Relaxed crystal structures

NaLiMgS2 (P3m1), relaxed in r2SCAN:
{"group": "P3m1", "cell": {"a": 4.063, "c": 6.833}, "sites": [["Na", "1a", 0, 0, 0], ["Li", "1b", "1/3", "2/3", 0.3111], ["Mg", "1c", "2/3", "1/3", 0.5925], ["S", "1b", "1/3", "2/3", 0.7106], ["S", "1c", "2/3", "1/3", 0.2389]]}
